Relaxed surfaces of Sr6NbO8 (Fm-3m)

Miller indices refer to the conventional cell with roughly a = 10.2 Å. A slab's termination, or an adsorbate's site, needn't be the most stable one. Unless it was free, the lattice is the bulk crystal's, which may come from another functional.

A (111) slab with H added as an adsorbate (1 H, 4 Nb, 32 O and 24 Sr atoms, net moment 1 μB), relaxed in r2SCAN with the first 19 atoms held:
61
Lattice="7.1313 0 0 0.0607 12.3867 0 0 0 27.0616" pbc="T T F"
Sr 0.105 6.232 6.54
Sr 5.23 3.125 6.604
Sr 4.967 9.341 6.609
O 6.805 8.213 7.821
O 3.688 2.255 8.037
O 5.633 5.005 8.212
O 6.94 2.561 8.272
O 1.281 5.121 8.343
O 3.522 8.717 8.334
O 4.956 11.113 8.253
O 2.045 11.219 8.413
Sr 1.757 1.152 9.028
Sr 3.419 4.221 9.304
Sr 1.698 7.391 9.319
Sr 7.097 10.35 9.3
Sr 5.23 1.037 9.375
Nb 7.045 4.167 9.392
Sr 5.273 7.282 9.434
Nb 3.471 10.431 9.376
O 1.358 3.34 10.532
O 5.579 3.383 10.604
O 6.993 5.868 10.618
O 2.054 9.529 10.628
O 4.992 9.521 10.644
O 3.573 12.066 10.591
O 7.067 0.044 10.779
O 3.423 6.29 10.837
Sr 7.036 2.132 12.195
Sr 1.8 11.448 12.209
Sr 5.205 5.198 12.33
Sr 1.638 5.292 12.295
Sr 5.361 11.319 12.321
Sr 3.547 8.346 12.372
O 6.976 4.159 13.726
O 3.546 10.423 13.784
O 5.622 0.905 13.934
O 1.402 0.955 13.87
O 3.409 4.57 13.96
O 2.028 7.06 13.985
O 7.134 10.825 13.978
O 4.93 7.089 14.092
Nb 0.064 0.145 15.041
Sr 3.553 0.113 15.245
Sr 1.673 3.243 15.188
Nb 3.449 6.253 15.227
Sr 1.684 9.412 15.222
Sr 5.235 3.052 15.278
Sr 6.965 6.193 15.368
Sr 5.297 9.23 15.721
O 7.114 1.705 16.2
O 1.484 11.75 16.174
O 4.827 5.27 16.257
O 3.363 7.884 16.323
O 5.673 11.616 16.274
O 2.051 5.437 16.405
O 0.133 8.197 16.534
O 3.255 2.21 16.636
H 5.677 11.865 17.211
Sr 1.511 0.971 18.019
Sr 3.621 4.193 18.098
Sr 1.719 7.468 18.079

A (111) slab with H added as an adsorbate (1 H, 4 Nb, 32 O and 24 Sr atoms, net moment 1 μB), relaxed in r2SCAN with the first 19 atoms held:
61
Lattice="7.1313 0 0 0.0607 12.3867 0 0 0 27.0616" pbc="T T F"
Sr 3.701 4.206 6.54
Sr 1.405 1.096 6.601
Sr 1.725 7.326 6.592
O 3.236 2.225 7.816
O 0.176 8.187 8.025
O 2.129 5.445 8.182
O 7.093 1.722 8.323
O 3.446 7.883 8.26
O 1.45 11.711 8.26
O 4.901 5.308 8.351
O 5.666 11.61 8.368
Sr 5.384 9.292 9.029
Sr 3.504 0.089 9.292
Sr 5.26 3.047 9.312
Sr 7.02 6.22 9.289
Nb 7.004 0.006 9.357
Sr 1.7 3.158 9.427
Nb 3.522 6.277 9.382
Sr 1.721 9.407 9.355
O 4.972 7.098 10.525
O 1.417 0.92 10.636
O 5.604 0.904 10.608
O 3.449 4.572 10.606
O 2.061 7.062 10.588
O 7.155 10.762 10.577
O 7.009 4.151 10.828
O 3.587 10.392 10.762
Sr 3.527 8.309 12.187
Sr 5.388 11.381 12.201
Sr 5.233 5.15 12.281
Sr 1.67 5.243 12.317
Sr 1.82 11.507 12.307
Sr 7.115 2.091 12.361
O 3.446 6.283 13.715
O 7.074 0.006 13.763
O 7.006 5.863 13.947
O 2.128 9.541 13.924
O 5.036 9.485 13.859
O 5.611 3.379 13.971
O 3.584 12.013 13.98
O 1.383 3.339 14.075
Nb 3.702 10.3 15.033
Sr 5.247 1.026 15.214
Nb 7.039 4.181 15.212
Sr 5.288 7.191 15.185
Sr 0.06 10.319 15.23
Sr 3.425 4.241 15.341
Sr 1.726 7.388 15.274
Sr 1.745 1.206 15.706
O 1.293 5.163 16.237
O 3.606 8.738 16.189
O 5.067 11.072 16.168
O 6.937 2.547 16.307
O 2.114 11.205 16.275
O 5.647 4.996 16.394
O 3.706 2.248 16.524
O 6.877 8.226 16.624
H 2.133 10.946 17.208
Sr 5.134 9.452 18.01
Sr 5.3 2.993 18.063
Sr 0.124 6.235 18.092

A (111) slab with H added as an adsorbate (1 H, 4 Nb, 32 O and 24 Sr atoms, net moment 1 μB), relaxed in r2SCAN with the first 19 atoms held:
61
Lattice="7.1313 0 0 0.0607 12.3867 0 0 0 27.0616" pbc="T T F"
Sr 3.701 4.206 6.54
Sr 1.405 1.096 6.601
Sr 1.725 7.326 6.592
O 3.236 2.225 7.816
O 0.176 8.187 8.025
O 2.129 5.445 8.182
O 7.093 1.722 8.323
O 3.446 7.883 8.26
O 1.45 11.711 8.26
O 4.901 5.308 8.351
O 5.666 11.61 8.368
Sr 5.384 9.292 9.029
Sr 3.504 0.089 9.292
Sr 5.26 3.047 9.312
Sr 7.02 6.22 9.289
Nb 7.004 0.006 9.357
Sr 1.7 3.158 9.427
Nb 3.522 6.277 9.382
Sr 1.721 9.407 9.355
O 4.975 7.089 10.531
O 1.419 0.927 10.639
O 5.608 0.906 10.607
O 3.45 4.564 10.611
O 2.064 7.059 10.588
O 7.161 10.762 10.571
O 3.584 10.392 10.747
O 7.006 4.156 10.832
Sr 3.551 8.349 12.213
Sr 5.385 11.334 12.236
Sr 7.101 2.081 12.334
Sr 5.227 5.157 12.266
Sr 1.673 5.258 12.292
Sr 1.82 11.496 12.294
O 3.436 6.265 13.72
O 7.088 0.038 13.769
O 2.095 9.516 13.903
O 5.033 9.495 13.872
O 3.614 12.04 13.936
O 5.61 3.39 13.988
O 7.015 5.845 13.956
O 1.372 3.353 14.07
Sr 5.283 7.275 15.088
Nb 3.52 10.401 15.138
Sr 5.237 1.021 15.18
Nb 7.048 4.18 15.19
Sr 1.713 7.396 15.243
Sr 7.149 10.327 15.22
Sr 3.421 4.232 15.308
Sr 1.76 1.144 15.601
O 2.114 11.181 16.129
O 3.583 8.69 16.187
O 5.032 11.097 16.24
O 6.959 2.528 16.301
O 1.298 5.16 16.259
O 5.635 5 16.411
O 3.689 2.236 16.517
O 6.821 8.222 16.678
Sr 5.032 9.388 17.919
Sr 5.344 3.055 17.985
Sr 0.05 6.193 18.045
H 6.418 4.504 19.504

A (111) slab with H added as an adsorbate (1 H, 4 Nb, 32 O and 24 Sr atoms, net moment 1 μB), relaxed in r2SCAN with the first 19 atoms held:
61
Lattice="7.1313 0 0 0.0607 12.3867 0 0 0 27.0616" pbc="T T F"
Sr 3.701 4.206 6.54
Sr 1.405 1.096 6.601
Sr 1.725 7.326 6.592
O 3.236 2.225 7.816
O 0.176 8.187 8.025
O 2.129 5.445 8.182
O 7.093 1.722 8.323
O 3.446 7.883 8.26
O 1.45 11.711 8.26
O 4.901 5.308 8.351
O 5.666 11.61 8.368
Sr 5.384 9.292 9.029
Sr 3.504 0.089 9.292
Sr 5.26 3.047 9.312
Sr 7.02 6.22 9.289
Nb 7.004 0.006 9.357
Sr 1.7 3.158 9.427
Nb 3.522 6.277 9.382
Sr 1.721 9.407 9.355
O 4.979 7.096 10.521
O 1.411 0.927 10.636
O 5.609 0.902 10.612
O 3.452 4.571 10.616
O 2.069 7.056 10.597
O 7.152 10.755 10.563
O 3.593 10.383 10.746
O 7.019 4.157 10.842
Sr 3.567 8.329 12.195
Sr 5.39 11.336 12.213
Sr 1.678 5.239 12.303
Sr 5.244 5.182 12.293
Sr 1.789 11.487 12.282
Sr 7.108 2.085 12.35
O 3.476 6.277 13.74
O 7.072 0.02 13.796
O 2.062 9.536 13.855
O 5.031 9.481 13.897
O 3.584 12.033 13.87
O 5.593 3.401 13.981
O 6.987 5.881 13.985
O 1.359 3.359 14.076
Nb 3.549 10.378 15.022
Sr 5.19 1.042 15.138
Sr 1.725 7.36 15.143
Nb 7.022 4.178 15.212
Sr 3.413 4.232 15.342
Sr 5.229 7.273 15.279
Sr 7.113 10.41 15.329
Sr 1.718 1.135 15.686
O 3.498 8.724 16.149
O 1.294 5.149 16.249
O 2.158 11.144 16.219
O 4.933 11.14 16.183
O 6.911 2.525 16.295
O 5.648 5 16.443
O 3.667 2.223 16.511
O 7.07 8.138 16.674
H 7.069 8.689 17.477
Sr 5.267 2.927 18.039
Sr 3.528 10.185 18.083
Sr 0.192 6.037 18.163

A (111) slab (4 Nb, 32 O and 24 Sr atoms), relaxed in r2SCAN with the first 19 atoms held:
60
Lattice="7.1313 0 0 0.0607 12.3867 0 0 0 27.0616" pbc="T T F"
Sr 3.701 4.206 6.54
Sr 1.405 1.096 6.601
Sr 1.725 7.326 6.592
O 3.236 2.225 7.816
O 0.176 8.187 8.025
O 2.129 5.445 8.182
O 7.093 1.722 8.323
O 3.446 7.883 8.26
O 1.45 11.711 8.26
O 4.901 5.308 8.351
O 5.666 11.61 8.368
Sr 5.384 9.292 9.029
Sr 3.504 0.089 9.292
Sr 5.26 3.047 9.312
Sr 7.02 6.22 9.289
Nb 7.004 0.006 9.357
Sr 1.7 3.158 9.427
Nb 3.522 6.277 9.382
Sr 1.721 9.407 9.355
O 4.979 7.099 10.521
O 1.405 0.926 10.636
O 5.605 0.902 10.613
O 3.45 4.568 10.604
O 2.068 7.063 10.597
O 7.151 10.757 10.57
O 7.017 4.151 10.828
O 3.593 10.391 10.757
Sr 3.572 8.332 12.185
Sr 5.401 11.354 12.238
Sr 1.682 5.232 12.284
Sr 5.242 5.166 12.285
Sr 1.774 11.5 12.299
Sr 7.093 2.087 12.354
O 3.481 6.257 13.678
O 7.075 0.041 13.807
O 6.991 5.836 13.949
O 4.994 9.527 13.913
O 2.086 9.577 13.869
O 3.571 12.065 13.92
O 5.594 3.39 13.996
O 1.365 3.35 14.082
Nb 3.537 10.391 15.011
Sr 1.703 7.379 15.09
Sr 5.226 1.039 15.188
Nb 7.045 4.197 15.202
Sr 5.239 7.309 15.245
Sr 3.415 4.249 15.306
Sr 7.108 10.334 15.512
Sr 1.734 1.143 15.651
O 1.296 5.167 16.236
O 3.482 8.739 16.164
O 6.927 2.546 16.32
O 4.918 11.145 16.259
O 2.167 11.163 16.287
O 5.639 5.025 16.445
O 3.686 2.253 16.537
O 7.076 8.115 16.481
Sr 5.267 3.091 17.984
Sr 0.107 6.374 17.971
Sr 3.56 10.177 18.028
